Relaxed structures: Fm-3m NbN(100) on P6/mmm TaB2(0001)

5 cells of NbN(100) on 6 of TaB2(0001), with [011] along [11-20]; the film is strained by +2.8% and −1.0% in the plane and +0.0% along its normal. The learned potential PET-MAD placed the film on the substrate, for up to three pairs of terminations. DFT then relaxed up to 6 Å on each side of the interface, with the rest of the substrate held and the rest of the film rigid, and the same atoms of each slab alone.

The interface (48 B, 30 N, 30 Nb and 24 Ta atoms), relaxed in r2SCAN+rVV10:
132
Lattice="3.082 0 0 0 16.0144 0 0 0 38.4" pbc="T T F"
B 1.542 0.887 6.737
B 0.002 1.777 6.738
B 0.001 3.556 6.737
B 1.543 4.447 6.738
B 1.542 6.225 6.737
B 0.002 7.116 6.738
B 0.001 8.894 6.737
B 1.543 9.785 6.738
B 1.542 11.563 6.737
B 0.002 12.454 6.738
B 0.001 14.232 6.737
B 1.543 15.123 6.738
Ta 1.541 2.667 8.366
Ta 0 5.336 8.366
Ta 1.541 8.005 8.366
Ta 0 10.674 8.366
Ta 1.541 13.343 8.366
Ta 0 16.012 8.366
B 1.54 0.89 10.002
B 0 1.779 10.002
B 3.081 3.559 10.002
B 1.541 4.448 10.002
B 1.54 6.228 10.002
B 0 7.117 10.002
B 3.081 8.897 10.002
B 1.541 9.786 10.002
B 1.54 11.566 10.002
B 0 12.455 10.002
B 3.081 14.235 10.002
B 1.541 15.124 10.002
Ta 0 0 11.644
Ta 1.541 2.669 11.644
Ta 0 5.338 11.644
Ta 1.541 8.007 11.644
Ta 0 10.676 11.644
Ta 1.541 13.345 11.644
B 1.541 0.89 13.299
B 0 1.779 13.299
B 0 3.559 13.299
B 1.541 4.448 13.299
B 1.541 6.228 13.299
B 0 7.117 13.299
B 0 8.897 13.299
B 1.541 9.787 13.299
B 1.541 11.566 13.299
B 0 12.456 13.299
B 0 14.235 13.299
B 1.541 15.125 13.299
Ta 0 0.003 14.885
Ta 1.541 2.691 14.933
Ta 1.541 13.33 14.925
Ta 0 5.336 14.977
Ta 1.541 8.006 14.983
Ta 0 10.675 14.963
B 1.541 0.907 16.522
B 1.541 15.113 16.518
B 0 1.797 16.566
B 1.541 11.627 16.64
B 0 12.499 16.631
B 0 14.224 16.553
B 0 3.525 16.658
B 1.541 4.395 16.684
B 1.541 6.224 16.692
B 0 7.109 16.669
B 0 8.895 16.651
B 1.541 9.781 16.665
Ta 0 16.011 17.978
Ta 0 5.255 18.248
Ta 0 10.761 18.167
Ta 1.541 2.476 18.347
Ta 1.541 8.01 18.28
Ta 1.541 13.532 18.337
N 1.541 10.985 19.788
N 1.541 5.038 19.93
Nb 1.542 -0.001 20.349
N 1.541 8.058 20.422
N 1.541 2.127 20.484
N 1.541 13.866 20.45
Nb 0 3.602 20.702
Nb 0 6.565 20.715
Nb 0 9.569 20.706
Nb 0 12.391 20.679
N 0 15.987 22.103
Nb 1.541 14.294 22.619
Nb 1.541 1.611 22.673
Nb 1.541 4.846 22.748
Nb 1.541 7.92 22.724
N 0 3.22 22.849
Nb 1.541 11.098 22.763
N 0 12.739 22.845
N 0 6.38 22.921
N 0 9.517 22.874
Nb 0 15.994 24.53
N 1.541 1.5 24.942
N 1.541 4.833 24.91
N 1.541 8.084 24.886
N 1.541 11.295 24.913
N 1.541 14.489 24.866
Nb 0.001 3.22 25.031
Nb 0 6.532 25.095
Nb 0.001 9.72 25.076
Nb 0 12.93 25.056
Nb 1.541 1.32 27.138
N 0 2.922 27.138
Nb 1.541 4.523 27.138
N 0 6.125 27.138
Nb 1.541 7.726 27.138
N 0 9.328 27.138
Nb 1.541 10.929 27.138
N 0 12.53 27.138
Nb 1.541 14.132 27.138
N 0 15.733 27.138
N 1.544 1.327 29.297
N 1.544 4.53 29.297
N 1.544 7.733 29.297
N 1.544 10.936 29.297
N 1.544 14.139 29.297
Nb 0.002 2.928 29.47
Nb 0.002 6.13 29.47
Nb 0.002 9.333 29.47
Nb 0.002 12.536 29.47
Nb 0.002 15.739 29.47
Nb 1.548 1.324 31.394
Nb 1.548 4.527 31.394
Nb 1.548 7.73 31.394
Nb 1.548 10.932 31.394
Nb 1.548 14.135 31.394
N 0.009 2.927 31.662
N 0.009 6.13 31.662
N 0.009 9.333 31.662
N 0.009 12.536 31.662
N 0.009 15.738 31.662

The strained slab of Fm-3m NbN(100) alone (30 N and 30 Nb atoms), relaxed in r2SCAN+rVV10:
60
Lattice="3.082 0 0 0 16.0144 0 0 0 25.6" pbc="T T F"
N 1.541 1.729 7.167
N 1.54 4.934 7.166
N 1.54 8.137 7.166
N 1.541 11.34 7.165
N 1.542 14.541 7.163
Nb 0.003 0.14 7.491
Nb 3.08 3.345 7.491
Nb 3.081 6.549 7.491
Nb 3.081 9.752 7.491
Nb 0.002 12.955 7.49
Nb 1.541 1.535 9.445
Nb 1.541 4.737 9.444
Nb 1.54 7.94 9.445
Nb 1.539 11.143 9.445
Nb 1.539 14.348 9.444
N 0 3.138 9.585
N 3.082 6.34 9.584
N 3.08 9.543 9.584
N 3.08 12.748 9.583
N 3.081 15.95 9.584
N 1.541 1.705 11.658
N 1.541 4.908 11.658
N 1.54 8.11 11.658
N 1.541 11.314 11.658
N 1.541 14.517 11.657
Nb 0 0.135 11.813
Nb 0 3.338 11.813
Nb 3.081 6.54 11.813
Nb 0 9.743 11.813
Nb 0 12.946 11.813
Nb 1.54 1.326 13.893
N 3.081 2.927 13.893
Nb 1.54 4.529 13.893
N 3.081 6.13 13.893
Nb 1.54 7.731 13.893
N 3.081 9.333 13.893
Nb 1.54 10.934 13.893
N 3.081 12.536 13.893
Nb 1.54 14.137 13.893
N 3.081 15.739 13.893
N 1.543 1.333 16.051
N 1.543 4.536 16.051
N 1.543 7.739 16.051
N 1.543 10.941 16.051
N 1.543 14.144 16.051
Nb 0.001 2.933 16.225
Nb 0.001 6.136 16.225
Nb 0.001 9.339 16.225
Nb 0.001 12.541 16.225
Nb 0.001 15.744 16.225
Nb 1.547 1.329 18.148
Nb 1.547 4.532 18.148
Nb 1.547 7.735 18.148
Nb 1.547 10.938 18.148
Nb 1.547 14.141 18.148
N 0.008 2.932 18.416
N 0.008 6.135 18.416
N 0.008 9.338 18.416
N 0.008 12.541 18.416
N 0.008 15.744 18.416

The interface (48 B, 30 N, 30 Nb and 24 Ta atoms), relaxed in r2SCAN+rVV10:
132
Lattice="3.082 0 0 0 16.0144 0 0 0 38.4" pbc="T T F"
Ta 3.08 -0.001 6.693
Ta 1.539 2.668 6.693
Ta 3.08 5.337 6.693
Ta 1.539 8.007 6.693
Ta 3.08 10.676 6.693
Ta 1.539 13.345 6.693
B 1.54 0.89 8.245
B 3.08 1.778 8.245
B 3.08 3.559 8.245
B 1.539 4.447 8.245
B 1.54 6.228 8.245
B 3.08 7.116 8.245
B 3.08 8.897 8.245
B 1.539 9.785 8.245
B 1.54 11.566 8.245
B 3.08 12.454 8.245
B 3.08 14.235 8.245
B 1.539 15.123 8.245
Ta 0 -0.001 9.91
Ta 1.541 2.668 9.91
Ta 0 5.337 9.91
Ta 1.541 8.006 9.91
Ta 0 10.675 9.91
Ta 1.541 13.344 9.91
B 1.541 0.89 11.567
B 0 1.779 11.567
B 0 3.559 11.567
B 1.541 4.448 11.567
B 1.541 6.228 11.567
B 0 7.117 11.567
B 0 8.897 11.567
B 1.541 9.787 11.567
B 1.541 11.566 11.567
B 0 12.456 11.567
B 0 14.235 11.567
B 1.541 15.125 11.567
Ta 0 0 13.222
Ta 1.541 2.669 13.222
Ta 0 5.338 13.222
Ta 1.541 8.007 13.222
Ta 0 10.676 13.222
Ta 1.541 13.345 13.222
B 0 14.234 14.849
B 1.541 0.889 14.874
B 0 1.78 14.87
B 0 3.559 14.888
B 1.541 4.455 14.877
B 1.541 6.229 14.883
B 0 7.124 14.893
B 0 8.897 14.878
B 1.541 9.784 14.888
B 1.541 11.562 14.862
B 0 12.448 14.852
B 1.541 15.122 14.857
Ta 1.541 13.341 16.447
Ta 0 0.001 16.483
Ta 1.541 2.657 16.491
Ta 0 5.342 16.52
Ta 1.541 8.018 16.517
Ta 0 10.673 16.502
B 0 1.751 18.137
B 1.541 4.447 18.139
B 0 8.919 18.14
B 0 12.466 18.097
B 0 14.23 18.086
B 1.541 0.897 18.176
B 1.541 6.222 18.189
B 1.541 9.782 18.218
B 1.541 11.549 18.236
B 1.541 15.14 18.21
B 0 3.559 18.263
B 0 7.107 18.294
Nb 1.541 13.341 19.815
Nb 1.541 3.716 20.282
Nb 1.542 7.075 20.334
Nb 1.54 0.513 20.544
Nb 1.541 10.278 20.615
N 0 11.889 20.743
N 0 14.835 20.695
N 0 2.166 20.812
N 3.081 5.27 20.757
N 0 8.581 20.842
N 1.54 6.834 22.601
N 1.545 0.493 22.742
N 1.542 3.697 22.722
Nb 0.003 14.875 22.708
N 1.54 10.079 22.823
Nb 3.081 11.715 22.815
Nb 0.005 2.09 22.899
Nb 3.08 5.245 22.885
Nb 3.08 8.375 22.937
N 1.542 13.367 22.884
Nb 1.541 7.055 24.895
Nb 1.536 0.633 24.952
Nb 1.537 3.869 24.97
Nb 1.543 10.35 25.028
N 0.002 11.936 25.009
N 0 15.078 24.962
N 3.078 2.233 25.107
N 3.079 5.454 25.11
N 0 8.64 25.121
Nb 1.545 13.553 25.105
N 1.54 0.433 27.187
Nb 3.081 2.035 27.187
N 1.54 3.636 27.187
Nb 3.081 5.237 27.187
N 1.54 6.839 27.187
Nb 3.081 8.44 27.187
N 1.54 10.042 27.187
Nb 3.081 11.643 27.187
N 1.54 13.245 27.187
Nb 3.081 14.846 27.187
N 0.003 2.042 29.346
N 0.003 5.245 29.346
N 0.003 8.447 29.346
N 0.003 11.65 29.346
N 0.003 14.853 29.346
Nb 1.543 0.439 29.52
Nb 1.543 3.642 29.52
Nb 1.543 6.845 29.52
Nb 1.543 10.048 29.52
Nb 1.543 13.25 29.52
Nb 0.006 2.038 31.443
Nb 0.006 5.241 31.443
Nb 0.006 8.444 31.443
Nb 0.006 11.647 31.443
Nb 0.006 14.85 31.443
N 1.55 0.438 31.711
N 1.55 3.641 31.711
N 1.55 6.844 31.711
N 1.55 10.047 31.711
N 1.55 13.25 31.711
